Relaxed structures: β-Al0.75In0.25GaO3/β-Al1.5Ga0.5O3 on β-AlGaO3(010)

Each layer is strained to the substrate's lattice, and an alloy is one ordered cell. In a superlattice, the layers' middles were held while the interfaces relaxed.

A superlattice of the two layers (Al31Ga21In4O84), relaxed in r2SCAN:
140
Lattice="5.714 0 0 -2.8961 11.6772 0 0 0 20.9051" pbc="T T T"
Ga 4.268 0.982 0.044
O 0.166 1.832 0.031
O 2.63 1.856 0.047
O 0.045 5.899 0.022
Al -0.077 7.78 0.04
O 0.078 9.693 0.04
Al -1.488 10.599 0.037
O 2.801 6.056 0.089
O 2.641 9.799 0.052
Al 1.28 1.755 1.549
O 1.452 3.706 1.535
O 4.319 3.821 1.525
O 1.234 7.959 1.538
Al 1.452 9.831 1.544
O -1.473 11.578 1.498
Ga 0.048 4.892 1.55
Ga 2.871 7.11 1.57
O -1.198 7.854 1.56
O 1.325 11.635 1.556
Ga -1.495 10.596 3.049
Ga 4.247 0.974 3.074
O 0.159 1.784 3.063
O 2.616 1.843 3.068
In 2.939 3.985 3.051
O 0.073 5.933 3.062
O 2.822 6.073 3.073
Al -0.07 7.79 3.068
O 0.123 9.67 3.069
O 2.612 9.713 3.065
Al 1.261 1.757 4.582
O 1.439 3.706 4.582
O 4.31 3.847 4.582
Ga 0.042 4.908 4.582
Ga 2.874 7.094 4.582
O -1.195 7.846 4.582
O 1.236 7.943 4.582
Al 1.451 9.812 4.582
O -1.474 11.595 4.582
O 1.328 11.617 4.582
Ga 4.244 0.958 6.11
O 0.152 1.784 6.11
O 2.619 1.845 6.11
In 2.935 3.985 6.11
O 0.075 5.931 6.11
O 2.827 6.08 6.11
Al -0.072 7.783 6.11
O 0.12 9.66 6.11
O 2.607 9.71 6.11
Ga -1.497 10.587 6.11
Al 1.272 1.77 7.629
O 1.453 3.706 7.65
Ga 0.045 4.894 7.63
Ga 2.874 7.1 7.624
O -1.193 7.843 7.634
O 1.234 7.943 7.639
Al 1.448 9.816 7.635
O -1.472 11.607 7.634
O 1.326 11.624 7.638
O 4.306 3.834 7.655
O 2.802 6.052 9.114
O 2.605 9.751 9.148
Ga 4.264 0.97 9.158
O 0.164 1.823 9.167
O 2.629 1.852 9.156
In 2.954 3.979 9.211
O 0.047 5.884 9.175
Al -0.075 7.761 9.16
O 0.122 9.66 9.163
Ga -1.487 10.602 9.163
O 4.227 0.002 10.714
Al 1.312 1.775 10.671
Ga 0.016 4.83 10.693
Ga 2.854 6.992 10.674
O -1.233 7.811 10.651
O 1.25 7.935 10.67
Al 1.458 9.841 10.664
O -1.44 11.6 10.704
O 1.507 3.726 10.801
O 4.194 3.874 10.872
Al 4.28 1.035 12.144
O 0.16 1.794 12.149
O 2.791 5.828 12.106
Al -0.083 7.764 12.143
O 0.077 9.68 12.145
O 2.651 9.805 12.134
Al -1.482 10.602 12.147
O 2.735 1.976 12.152
Al 2.903 3.929 12.202
O 0.057 5.913 12.157
O 4.229 0.062 13.612
Al 1.35 1.787 13.601
O 1.555 3.754 13.618
O 4.083 3.91 13.639
Ga -0.021 4.783 13.601
Ga 2.836 6.903 13.598
O -1.268 7.784 13.604
O 1.263 7.929 13.611
Al 1.465 9.87 13.608
O -1.416 11.592 13.604
Al 4.291 1.055 15.069
O 0.167 1.833 15.069
O 2.737 1.99 15.069
Al 2.902 3.933 15.069
O 2.782 5.804 15.069
O 0.036 5.873 15.069
Al -0.085 7.744 15.069
O 0.081 9.687 15.069
O 2.65 9.844 15.069
Al -1.473 10.622 15.069
O 4.23 0.072 16.528
Al 1.355 1.802 16.528
O 1.555 3.75 16.528
O 4.083 3.894 16.528
Ga -0.02 4.771 16.528
Ga 2.838 6.906 16.528
O -1.265 7.783 16.528
O 1.262 7.927 16.528
Al 1.463 9.875 16.528
O -1.412 11.605 16.528
Al 2.897 3.932 17.937
Al 4.282 1.05 17.984
O 0.168 1.789 17.982
O 2.73 1.971 17.989
O 2.79 5.832 18.021
O 0.058 5.917 17.962
Al -0.081 7.769 17.98
O 0.079 9.688 17.976
O 2.655 9.812 17.989
Al -1.479 10.614 17.987
O 1.506 3.73 19.316
O 4.2 3.869 19.25
O 4.223 0.01 19.402
Al 1.322 1.759 19.448
Ga 0.016 4.832 19.421
Ga 2.852 7.004 19.441
O -1.236 7.823 19.462
O 1.25 7.954 19.458
Al 1.464 9.856 19.459
O -1.444 11.565 19.467
In 2.95 3.986 20.892
